Relaxed point defects in ZnAlON (Pmn21)

Each is one defect in a periodic cell, named by the atoms that it adds and removes. Nearby atoms may have rearranged, and its site needn't be the most stable one. Unless it was free, the lattice is the bulk crystal's, which may come from another functional.

Al in place of one N atom (Al17N15O16Zn16, charge +2), loosely relaxed in r2SCAN:
64
Lattice="-6.2796 5.4902 5.0966 -6.2796 5.4902 -5.0966 -6.2796 -5.4902 5.0966" pbc="T T T"
N -6.279 5.148 -3.198
Zn -9.378 3.28 -2.553
Al -7.843 5.947 -2.553
Zn -6.282 3.588 -2.106
N -10.917 5.705 -0.815
N -7.837 5.821 -0.676
Zn -10.769 7.602 -0.673
O -9.395 3.273 -0.494
O -6.28 3.325 -0.22
Zn -7.887 2.143 0.034
Zn -4.67 2.144 0.032
Zn -11.022 2.185 -0.018
Al -9.39 5.02 -0.029
Al -12.559 10.531 0.032
Al -6.279 5.137 0.086
Al -12.556 7.454 1.103
N -9.475 -0.384 1.838
N -6.28 -0.403 1.824
N -3.083 -0.387 1.836
N -9.447 5.185 1.843
N -6.279 5.188 1.935
O -14.079 2.174 2.01
O -11.043 2.175 2.012
O -7.876 2.148 2.146
O -4.683 2.146 2.145
O -13.96 7.674 2.217
O -11.158 7.68 2.222
Zn -6.279 3.303 2.343
Al -7.868 0.314 2.432
Al -4.69 0.312 2.429
Zn -9.55 3.334 2.43
Zn -9.46 -2.208 2.544
Al -10.996 0.458 2.544
Zn -12.562 3.465 2.543
Zn -6.28 -2.223 2.575
Al -14.118 5.855 2.606
Al -11 5.86 2.604
Al -7.867 5.935 2.576
N -7.917 0.22 4.287
N -11.001 0.331 4.422
Zn -8.066 2.118 4.424
N -17.283 5.806 4.43
N -7.835 5.806 4.428
O -15.629 3.331 4.505
O -9.491 3.332 4.504
N -14.13 5.811 4.458
N -10.989 5.811 4.457
O -9.442 -2.214 4.603
O -6.279 -2.106 4.641
O -12.559 3.257 4.616
O -6.28 3.194 4.814
Al -6.277 -0.319 4.996
Zn -7.817 -3.306 5.078
Al -9.447 -0.467 5.069
Zn -14.108 2.172 5.121
Zn -11.011 2.172 5.122
Al -15.723 5.037 5.085
Al -12.56 4.989 5.067
Al -9.395 5.037 5.083
N -9.393 -0.305 6.94
O -14.165 2.177 7.164
O -10.954 2.177 7.165
Zn -9.291 -2.156 7.526
Al -10.971 0.445 7.674

Al in place of one N atom (Al17N15O16Zn16, charge +4), loosely relaxed in r2SCAN:
64
Lattice="-6.2796 5.4902 5.0966 -6.2796 5.4902 -5.0966 -6.2796 -5.4902 5.0966" pbc="T T T"
N -6.225 5.133 -3.293
Zn -6.28 3.291 -2.584
Al -7.757 5.967 -2.608
N -10.846 5.791 -0.77
N -7.813 5.765 -0.75
O -9.298 3.056 -0.725
O -6.207 3.303 -0.554
Zn -4.648 2.174 -0.054
Al -9.342 4.928 -0.102
Al -6.261 5.035 -0.063
Al -12.467 10.57 -0.065
Zn -10.917 7.595 -0.008
Zn -11.021 2.194 0.076
Zn -7.595 2.269 0.287
Al -13.82 5.738 1.552
N -3.044 -0.241 1.762
N -9.429 5.056 1.787
N -6.296 5.085 1.804
N -9.442 -0.414 2.006
O -14.033 2.24 2.016
O -4.637 2.222 1.984
O -11.055 7.561 2.005
N -6.24 -0.388 2.092
O -11.029 2.193 2.053
Zn -3.143 -2.05 2.24
O -14.134 7.46 2.161
O -7.819 2.166 2.262
Zn -6.274 -2.399 2.362
Al -7.895 0.407 2.541
Al -4.565 0.513 2.467
Zn -12.559 3.51 2.497
Al -7.854 5.867 2.473
Zn -9.444 -2.305 2.565
Al -11.008 0.434 2.569
Zn -15.607 3.319 2.58
Zn -9.463 3.276 2.556
Zn -6.165 3.3 2.563
Al -10.927 5.868 2.556
Al -15.257 6.731 3.491
Al -6.147 -0.551 4.268
N -7.769 5.819 4.337
N -17.043 5.888 4.314
O -6.234 -2.279 4.45
N -10.976 0.359 4.432
N -10.99 5.799 4.416
O -9.37 -2.186 4.595
N -7.76 0.324 4.648
O -15.669 3.276 4.602
O -9.401 3.325 4.605
O -6.149 3.326 4.575
O -12.574 3.355 4.597
N -14.162 5.905 4.709
Zn -7.779 2.319 4.817
Zn -14.113 2.116 5.006
Zn -11.007 2.216 4.999
Al -9.35 5.095 5.014
Zn -7.816 -3.335 5.079
Al -9.475 -0.475 5.066
Al -12.558 5.066 5.154
Al -15.668 4.922 5.265
N -9.325 -0.282 7.006
O -14.167 2.106 7.048
O -10.867 2.113 7.1
Al -11.053 0.354 7.508

Al in place of one N atom (Al17N15O16Zn16, charge +6), relaxed in r2SCAN:
64
Lattice="-6.2796 5.4902 5.0966 -6.2796 5.4902 -5.0966 -6.2796 -5.4902 5.0966" pbc="T T T"
N -6.3 5.056 -3.182
Al -7.852 5.844 -2.534
Zn -6.231 3.284 -2.438
N -7.895 5.813 -0.663
N -11.144 5.942 -0.552
O -9.517 3.328 -0.468
O -6.294 3.313 -0.46
Zn -10.523 7.794 -0.11
Zn -11.049 2.061 -0.022
Al -9.462 5.071 0.04
Al -6.29 5.061 0.005
Zn -7.885 2.309 0.054
Zn -4.68 2.314 0.06
Al -12.579 10.424 0.057
Al -12.663 6.898 0.419
N -9.439 -0.379 1.92
N -3.171 -0.353 1.917
N -6.279 5.13 1.873
N -9.451 5.173 1.885
O -10.936 7.67 1.887
O -14.119 2.097 2.003
O -11.062 2.088 2.003
O -13.428 7.104 1.972
N -6.268 -0.407 2.102
O -4.677 2.228 2.091
O -7.916 2.237 2.157
Zn -6.272 -2.477 2.335
Al -7.931 0.467 2.44
Zn -9.698 3.364 2.394
Al -4.652 0.535 2.533
Zn -15.591 3.293 2.473
Zn -6.234 3.317 2.478
Zn -9.34 -2.171 2.617
Al -11.015 0.346 2.573
Al -7.819 5.839 2.587
Zn -3.362 -2.089 2.659
Al -14.395 5.98 2.83
Al -10.651 6.178 2.764
Zn -12.597 2.827 2.856
Al -6.304 -0.66 4.093
Zn -8.193 2.397 4.268
N -10.971 0.318 4.441
N -17.29 5.694 4.447
N -7.858 5.709 4.447
O -6.283 -2.328 4.453
N -7.758 0.449 4.459
O -15.44 3.409 4.499
O -9.684 3.414 4.507
N -11.022 5.931 4.513
O -9.342 -2.152 4.619
N -14.132 5.901 4.614
O -6.302 3.068 4.719
O -12.545 3.358 4.7
Zn -7.834 -3.401 5.072
Al -9.385 -0.413 5.13
Zn -10.982 2.111 5.15
Al -9.449 5.067 5.146
Zn -14.075 2.12 5.151
Al -15.714 5.051 5.174
Al -12.546 5.09 5.197
N -9.386 -0.35 6.994
O -14.192 2.085 7.149
O -10.879 2.077 7.159
Al -11.005 0.334 7.684

Al in place of one N atom (Al17N15O16Zn16, charge -2), loosely relaxed in r2SCAN:
64
Lattice="-6.2796 5.4902 5.0966 -6.2796 5.4902 -5.0966 -6.2796 -5.4902 5.0966" pbc="T T T"
N -6.278 5.055 -3.211
Al -7.884 5.761 -2.555
Zn -6.276 3.203 -2.546
N -10.935 5.916 -0.833
N -7.844 5.79 -0.69
O -6.277 3.325 -0.507
O -9.482 3.361 -0.491
Zn -11.131 2.301 0.049
Zn -7.9 2.283 0.02
Zn -4.654 2.284 0.021
Al -9.466 5.096 0.009
Al -6.277 5.056 0.016
Zn -10.995 7.681 -0.008
Al -12.556 10.556 0.012
N -9.39 -0.418 1.834
N -3.163 -0.419 1.835
N -6.277 -0.16 1.797
Al -12.555 4.613 1.811
N -9.297 5.237 1.86
N -6.276 5.16 1.876
O -14.25 1.946 2.032
O -10.865 1.946 2.033
O -7.906 2.294 2.019
O -4.649 2.295 2.02
O -14.203 7.722 2.039
O -10.91 7.721 2.039
Zn -6.277 -2.127 2.134
Al -7.896 0.537 2.412
Al -4.657 0.537 2.413
Al -10.95 0.271 2.541
Zn -6.278 3.308 2.544
Zn -15.503 3.392 2.499
Zn -9.611 3.392 2.498
Zn -9.321 -2.194 2.593
Zn -3.234 -2.194 2.594
Al -14.271 5.991 2.601
Al -10.841 5.99 2.603
Al -7.787 5.959 2.575
Zn -12.558 2.734 2.916
O -6.278 -2.207 4.104
N -7.902 0.426 4.262
N -10.989 0.3 4.405
N -17.3 5.881 4.441
N -7.813 5.881 4.441
N -14.199 5.933 4.48
N -10.913 5.934 4.482
O -9.352 -2.129 4.605
Al -6.279 -0.46 4.613
O -15.715 3.35 4.552
O -6.278 3.33 4.589
O -9.399 3.351 4.551
O -12.556 3.276 4.977
Al -12.556 5.131 4.971
Zn -7.705 -3.19 5.146
Al -9.369 -0.394 5.106
Zn -14.233 2.149 5.082
Zn -10.88 2.149 5.081
Zn -7.839 2.191 5.089
Al -15.736 5.079 5.084
Al -9.376 5.08 5.084
N -9.535 -0.254 6.957
O -14.145 2.156 7.083
O -10.968 2.156 7.082
Al -11.045 0.469 7.672

Al in place of one N atom (Al17N15O16Zn16, charge -4), loosely relaxed in r2SCAN:
64
Lattice="-6.2796 5.4902 5.0966 -6.2796 5.4902 -5.0966 -6.2796 -5.4902 5.0966" pbc="T T T"
N -6.279 5.141 -3.252
Zn -9.414 3.221 -2.482
Al -7.863 5.864 -2.538
Zn -6.28 3.44 -2.36
N -10.922 5.79 -0.869
N -7.85 5.778 -0.683
O -9.458 3.322 -0.452
O -6.278 3.343 -0.359
Zn -11.185 7.669 -0.254
Zn -7.914 2.17 -0.041
Zn -4.644 2.173 -0.036
Al -9.45 5.064 0.011
Al -6.279 5.119 0.038
Zn -11.171 2.356 0.157
Al -12.565 6.725 1.573
N -6.278 -0.252 1.784
N -9.476 -0.478 1.887
N -3.083 -0.478 1.886
N -9.261 5.165 1.879
N -6.279 5.277 1.861
O -7.858 2.185 1.995
O -4.703 2.185 1.998
Zn -12.555 4.304 1.97
Zn -6.279 -2.202 2.126
O -14.327 2.014 2.068
O -10.793 2.013 2.068
Zn -6.282 3.357 2.301
Al -7.89 0.412 2.39
Al -4.667 0.412 2.392
Zn -9.477 3.303 2.5
O -14.063 7.539 2.535
O -11.055 7.543 2.512
Zn -9.422 -2.268 2.617
Al -10.975 0.373 2.56
Al -7.804 6.004 2.58
Al -14.332 5.656 2.787
Al -10.788 5.66 2.783
O -6.28 -2.23 4.08
N -7.917 0.299 4.225
O -6.275 3.553 4.245
N -10.988 0.288 4.415
N -17.279 5.944 4.447
N -7.837 5.945 4.446
O -9.382 -2.167 4.645
O -15.834 3.291 4.583
O -9.285 3.294 4.579
N -14.242 5.752 4.626
N -10.875 5.759 4.623
Al -6.281 -0.55 4.774
Zn -7.655 2.181 4.846
Zn -14.201 2.19 4.939
Zn -10.915 2.19 4.938
O -12.558 3.211 4.984
Al -12.557 4.993 5.002
Al -9.388 -0.425 5.108
Al -6.279 5.141 5.051
Al -15.829 5.006 5.159
Al -9.289 5.009 5.157
Zn -7.668 -3.134 5.253
N -9.578 -0.329 6.977
O -14.221 2.165 7.037
O -10.897 2.165 7.037
Zn -9.365 -2.19 7.599
Al -11.034 0.513 7.677

Al in place of one N atom (Al17N15O16Zn16, charge +3, atomic moments summing to 0.5 μB), relaxed in r2SCAN:
64
Lattice="-6.2796 5.4902 5.0966 -6.2796 5.4902 -5.0966 -6.2796 -5.4902 5.0966" pbc="T T T"
N -6.279 5.139 -3.195
Zn -9.392 3.281 -2.56
Al -7.841 5.949 -2.55
Zn -6.28 3.575 -2.116
N -10.96 5.758 -0.738
N -7.84 5.831 -0.675
Zn -10.74 7.652 -0.69
O -9.407 3.289 -0.505
O -6.28 3.322 -0.232
Zn -11.006 2.157 -0.029
Zn -7.897 2.159 0.039
Zn -4.661 2.16 0.038
Al -9.39 5.035 -0.018
Al -12.559 10.512 0.037
Al -6.279 5.141 0.079
Al -12.559 7.445 1.074
N -9.431 5.175 1.849
N -9.46 -0.375 1.865
N -6.279 -0.405 1.851
N -3.099 -0.376 1.864
N -6.279 5.18 1.93
O -14.075 2.181 2.002
O -11.045 2.181 2.003
O -7.879 2.146 2.158
O -4.681 2.146 2.158
O -13.962 7.65 2.152
O -11.157 7.65 2.153
Zn -6.279 3.297 2.3
Zn -9.549 3.332 2.427
Zn -9.447 -2.209 2.536
Zn -6.28 -2.25 2.541
Al -7.858 0.323 2.47
Al -4.701 0.323 2.47
Al -10.997 0.459 2.547
Zn -12.56 3.424 2.516
Al -14.186 5.887 2.631
Al -10.932 5.888 2.631
Al -7.857 5.925 2.581
N -10.998 0.341 4.422
N -7.877 0.269 4.359
Zn -8.098 2.163 4.407
N -17.282 5.781 4.435
N -7.836 5.781 4.434
O -15.596 3.349 4.508
O -9.523 3.349 4.508
N -14.129 5.826 4.465
N -10.989 5.826 4.465
O -9.432 -2.201 4.591
O -6.279 -2.172 4.61
O -12.559 3.3 4.563
O -6.28 3.155 4.816
Al -6.279 -0.435 4.984
Zn -7.832 -3.334 5.068
Al -9.447 -0.455 5.078
Zn -14.089 2.181 5.111
Zn -11.028 2.181 5.112
Al -15.716 5.042 5.105
Al -12.559 5.014 5.09
Al -9.402 5.042 5.105
N -9.408 -0.315 6.946
O -14.166 2.166 7.154
O -10.953 2.166 7.154
Zn -9.291 -2.159 7.523
Al -10.982 0.435 7.678

Al in place of one N atom (Al17N15O16Zn16, charge +5, atomic moments summing to 0.4 μB), relaxed in r2SCAN:
64
Lattice="-6.2796 5.4902 5.0966 -6.2796 5.4902 -5.0966 -6.2796 -5.4902 5.0966" pbc="T T T"
N -6.256 5.076 -3.181
Al -7.808 5.878 -2.535
Zn -6.247 3.357 -2.345
N -10.972 5.844 -0.687
N -7.83 5.797 -0.667
O -9.441 3.286 -0.508
O -6.245 3.307 -0.397
Zn -10.675 7.688 -0.257
Zn -11.01 2.1 -0.047
Zn -7.856 2.267 0.03
Zn -4.625 2.258 0.03
Al -9.399 5.032 -0.014
Al -6.248 5.078 0.033
Al -12.563 10.448 0.058
Al -12.878 7.08 0.74
O -11.416 7.368 1.807
N -3.088 -0.397 1.879
N -6.273 5.137 1.899
N -9.439 5.169 1.854
N -9.43 -0.372 1.952
O -14.079 2.134 2.036
O -11.08 2.121 1.998
N -6.257 -0.419 2.104
O -4.654 2.169 2.077
O -14.014 7.505 2.072
O -7.881 2.212 2.15
Zn -9.669 3.346 2.341
Zn -6.255 -2.448 2.389
Zn -6.188 3.301 2.409
Zn -3.114 -2.228 2.527
Al -7.882 0.447 2.453
Al -4.586 0.442 2.501
Zn -15.592 3.268 2.514
Al -11.009 0.401 2.595
Al -7.841 5.855 2.581
Zn -9.245 -2.145 2.654
Zn -12.58 3.204 2.673
Al -10.864 5.928 2.684
Al -14.342 5.928 2.834
Al -6.229 -0.59 4.207
Zn -8.159 2.413 4.192
N -7.834 5.731 4.438
O -6.285 -2.289 4.486
N -10.932 0.326 4.461
O -9.664 3.41 4.464
N -17.276 5.717 4.459
N -11.006 5.891 4.508
O -9.32 -2.144 4.623
N -7.715 0.488 4.566
O -15.548 3.353 4.58
N -14.122 5.858 4.635
O -12.558 3.341 4.671
O -6.334 3.088 4.764
Zn -7.807 -3.399 5.113
Zn -14.077 2.125 5.1
Zn -11.009 2.143 5.128
Al -9.417 5.058 5.121
Al -9.365 -0.405 5.173
Al -15.724 5.028 5.19
Al -12.535 5.053 5.208
N -9.392 -0.383 7.032
O -14.2 2.099 7.136
O -10.9 2.091 7.151
Al -10.993 0.363 7.696

Al in place of one N atom (Al17N15O16Zn16, charge -1, atomic moments summing to 0.5 μB), loosely relaxed in r2SCAN:
64
Lattice="-6.2796 5.4902 5.0966 -6.2796 5.4902 -5.0966 -6.2796 -5.4902 5.0966" pbc="T T T"
N -6.277 5.098 -3.221
Al -7.882 5.796 -2.56
Zn -6.277 3.255 -2.55
N -10.93 5.912 -0.826
N -7.85 5.795 -0.689
O -6.277 3.33 -0.515
O -9.482 3.355 -0.487
Zn -11.106 2.259 0.02
Zn -7.889 2.288 0.019
Zn -4.666 2.289 0.02
Al -9.465 5.093 0.001
Al -6.277 5.06 0.004
Zn -11 7.68 -0.007
Al -12.556 10.554 0.003
N -9.396 -0.398 1.835
N -3.157 -0.4 1.834
N -6.277 -0.203 1.844
Al -12.555 4.646 1.757
N -9.382 5.214 1.87
N -6.277 5.155 1.867
O -14.24 1.993 2.026
O -10.876 1.993 2.028
O -7.888 2.28 2.016
O -4.668 2.28 2.016
O -14.197 7.758 2.041
O -10.916 7.758 2.04
Zn -6.277 -2.187 2.145
Al -7.897 0.529 2.421
Al -4.655 0.529 2.42
Al -10.951 0.306 2.538
Zn -15.57 3.357 2.513
Zn -9.544 3.357 2.512
Zn -9.316 -2.172 2.593
Zn -3.237 -2.173 2.594
Zn -6.278 3.311 2.553
Al -7.816 5.933 2.561
Al -14.24 6.068 2.643
Al -10.872 6.069 2.642
Zn -12.559 2.779 2.917
O -6.279 -2.25 4.122
N -7.902 0.422 4.272
N -10.983 0.305 4.408
N -17.288 5.859 4.425
N -7.825 5.857 4.424
Al -6.276 -0.478 4.528
N -14.181 5.923 4.495
N -10.932 5.923 4.495
O -9.353 -2.136 4.609
O -15.711 3.343 4.551
O -9.403 3.343 4.55
O -6.278 3.326 4.591
O -12.556 3.266 4.972
Al -12.557 5.115 5.021
Zn -7.73 -3.234 5.115
Al -9.368 -0.397 5.098
Zn -14.238 2.145 5.087
Zn -10.875 2.146 5.087
Zn -7.834 2.19 5.09
Al -15.732 5.069 5.086
Al -9.382 5.069 5.085
N -9.45 -0.276 6.968
O -14.172 2.135 7.083
O -10.942 2.135 7.083
Al -11.017 0.444 7.658

Al in place of one N atom (Al17N15O16Zn16, charge -3, atomic moments summing to 0.5 μB), loosely relaxed in r2SCAN:
64
Lattice="-6.2796 5.4902 5.0966 -6.2796 5.4902 -5.0966 -6.2796 -5.4902 5.0966" pbc="T T T"
N -6.279 5.148 -3.255
Zn -9.415 3.242 -2.48
Al -7.856 5.893 -2.547
Zn -6.279 3.485 -2.314
N -10.926 5.762 -0.864
N -7.849 5.79 -0.689
O -9.443 3.317 -0.449
O -6.278 3.345 -0.333
Zn -11.176 7.636 -0.263
Zn -7.906 2.161 -0.031
Zn -4.651 2.162 -0.027
Al -9.439 5.06 0.007
Al -6.28 5.129 0.041
Zn -11.132 2.323 0.123
Al -12.561 6.769 1.593
N -6.279 -0.28 1.804
N -9.486 -0.458 1.881
N -3.074 -0.46 1.881
N -9.248 5.149 1.878
N -6.28 5.271 1.864
O -7.851 2.17 2.004
O -4.708 2.17 2.007
Zn -12.559 4.354 1.954
O -14.276 2.06 2.06
O -10.845 2.063 2.062
Zn -6.279 -2.221 2.15
Zn -6.28 3.357 2.319
Al -7.893 0.397 2.398
Al -4.666 0.397 2.399
Zn -9.458 3.29 2.493
O -14.046 7.577 2.528
O -11.071 7.581 2.512
Zn -9.421 -2.246 2.616
Al -10.983 0.405 2.55
Al -7.799 6.001 2.58
Al -14.378 5.707 2.785
Al -10.741 5.711 2.783
O -6.28 -2.286 4.11
N -7.913 0.271 4.231
O -6.277 3.518 4.273
N -10.99 0.3 4.408
N -17.281 5.929 4.445
N -7.837 5.929 4.445
O -9.397 -2.174 4.646
O -15.831 3.278 4.578
O -9.287 3.279 4.576
N -14.237 5.746 4.618
N -10.88 5.749 4.617
Al -6.281 -0.586 4.747
Zn -7.662 2.145 4.837
Zn -14.191 2.193 4.949
Zn -10.925 2.193 4.95
O -12.558 3.233 4.902
Al -12.559 5.004 5.032
Al -6.279 5.121 5.049
Al -9.4 -0.429 5.103
Zn -7.707 -3.168 5.22
Al -15.827 4.996 5.153
Al -9.291 4.996 5.152
N -9.59 -0.342 6.975
O -14.222 2.17 7.038
O -10.896 2.17 7.039
Zn -9.38 -2.2 7.591
Al -11.04 0.511 7.677

Al in place of one Zn atom (Al41N40O40Zn39, charge +1), relaxed in r2SCAN:
160
Lattice="12.5593 0 0 6.2796 5.4902 -10.1932 6.2796 10.9803 5.0966" pbc="T T T"
N 6.278 5.154 -8.341
N 9.405 5.176 -8.339
N 12.557 5.153 -8.337
N 15.709 5.176 -8.34
O 10.972 7.666 -8.167
O 14.14 7.667 -8.167
O 7.714 7.736 -8.108
O 17.4 7.735 -8.108
Al 7.835 5.921 -7.657
Al 10.987 5.921 -7.659
Al 14.127 5.922 -7.66
Al 17.28 5.92 -7.658
Zn 12.555 8.791 -7.665
Zn 15.67 8.799 -7.652
Al 18.836 8.725 -7.637
Zn 9.444 8.801 -7.65
N 7.846 5.837 -5.791
N 10.989 5.831 -5.789
N 14.127 5.83 -5.789
N 17.27 5.835 -5.792
O 18.838 8.814 -5.813
N 10.987 11.319 -5.791
N 14.13 11.319 -5.791
N 17.269 11.316 -5.798
N 20.408 11.316 -5.798
O 6.281 3.319 -5.623
O 9.42 3.319 -5.623
O 12.561 3.313 -5.618
O 15.702 3.318 -5.623
O 9.414 8.803 -5.62
O 12.559 8.804 -5.621
O 15.705 8.802 -5.621
O 12.562 14.299 -5.617
O 15.706 14.3 -5.619
O 18.842 14.296 -5.62
O 21.979 14.3 -5.617
Al 6.279 5.055 -5.11
Al 9.422 5.058 -5.112
Al 12.558 5.055 -5.11
Al 15.695 5.056 -5.112
Zn 7.872 7.667 -5.101
Zn 10.997 7.672 -5.105
Zn 14.121 7.671 -5.106
Zn 17.245 7.664 -5.104
Al 12.559 10.549 -5.114
Al 9.422 10.551 -5.112
Al 15.696 10.551 -5.112
Al 18.838 10.557 -5.135
Zn 10.993 13.168 -5.118
Zn 14.135 13.168 -5.119
Zn 17.274 13.168 -5.118
Zn 20.413 13.168 -5.118
Al 12.56 16.039 -5.118
Al 15.702 16.043 -5.118
Al 18.839 16.041 -5.115
Al 21.976 16.044 -5.118
N 18.838 10.618 -3.27
N 6.28 5.149 -3.242
N 12.56 5.145 -3.236
N 9.421 5.151 -3.238
N 15.699 5.15 -3.238
N 9.42 10.637 -3.246
N 12.558 10.642 -3.244
N 15.697 10.637 -3.246
O 4.713 2.171 -3.073
O 7.854 2.17 -3.073
O 10.989 2.167 -3.071
O 14.137 2.167 -3.071
O 7.843 7.669 -3.085
O 10.99 7.661 -3.061
O 14.131 7.661 -3.062
O 17.279 7.668 -3.087
O 10.983 13.159 -3.074
O 14.129 13.158 -3.074
O 17.266 13.153 -3.075
O 20.406 13.153 -3.075
Zn 3.148 3.3 -2.575
Zn 6.285 3.299 -2.573
Zn 9.422 3.3 -2.576
Zn 12.565 3.293 -2.588
Al 4.711 5.921 -2.567
Al 7.849 5.921 -2.566
Al 10.993 5.918 -2.557
Al 14.127 5.918 -2.557
Zn 9.424 8.796 -2.562
Zn 12.561 8.798 -2.565
Zn 15.699 8.796 -2.562
Al 10.988 11.414 -2.567
Al 14.128 11.414 -2.567
Al 17.268 11.407 -2.574
Al 20.408 11.407 -2.574
Zn 12.555 14.278 -2.571
Zn 15.694 14.29 -2.572
Zn 18.836 14.282 -2.566
Zn 21.975 14.291 -2.571
Zn 18.841 8.793 -2.545
N 4.707 5.834 -0.695
N 7.851 5.834 -0.695
N 10.999 5.822 -0.675
N 14.118 5.823 -0.676
N 10.988 11.319 -0.696
N 14.13 11.319 -0.696
N 17.271 11.314 -0.702
N 20.406 11.314 -0.701
O 3.137 3.312 -0.514
O 6.281 3.32 -0.524
O 9.423 3.314 -0.515
O 12.56 3.3 -0.521
O 6.281 8.801 -0.516
O 9.422 8.8 -0.521
O 12.561 8.804 -0.522
O 15.7 8.8 -0.522
Zn 1.579 2.185 -0.054
Zn 10.981 2.187 -0.059
Zn 4.719 2.186 -0.027
Zn 7.845 2.186 -0.027
Al 12.559 5.035 -0.017
Al 6.279 5.062 -0.02
Al 9.417 5.06 -0.019
Al 15.701 5.059 -0.019
Zn 7.853 7.678 -0.009
Zn 10.995 7.68 -0.021
Zn 14.129 7.68 -0.021
Zn 17.27 7.677 -0.009
Al 9.42 10.546 -0.021
Al 12.559 10.549 -0.02
Al 15.698 10.545 -0.021
Al 18.838 10.546 -0.017
Zn 10.992 13.164 -0.025
Zn 14.132 13.163 -0.025
Zn 17.27 13.161 -0.028
Zn 20.414 13.161 -0.027
N 12.558 4.984 1.901
N 3.138 5.139 1.853
N 6.278 5.147 1.853
N 9.418 5.138 1.853
N 9.42 10.628 1.854
N 12.559 10.635 1.852
N 15.698 10.627 1.854
N 18.839 10.632 1.855
O 11.011 7.628 2.024
O 14.101 7.629 2.024
O 7.852 7.659 2.032
O 17.26 7.659 2.032
Al 4.71 5.918 2.533
Al 7.845 5.918 2.533
Al 10.982 5.897 2.53
Al 14.133 5.898 2.531
Zn 6.274 8.786 2.53
Zn 9.43 8.78 2.524
Zn 12.554 8.795 2.531
Zn 15.681 8.779 2.528
Al 7.851 11.403 2.526
Al 10.989 11.407 2.527
Al 14.129 11.406 2.527
Al 17.267 11.403 2.526
N 7.85 11.325 4.406
N 10.99 11.322 4.401
N 14.128 11.322 4.401
N 17.269 11.325 4.406
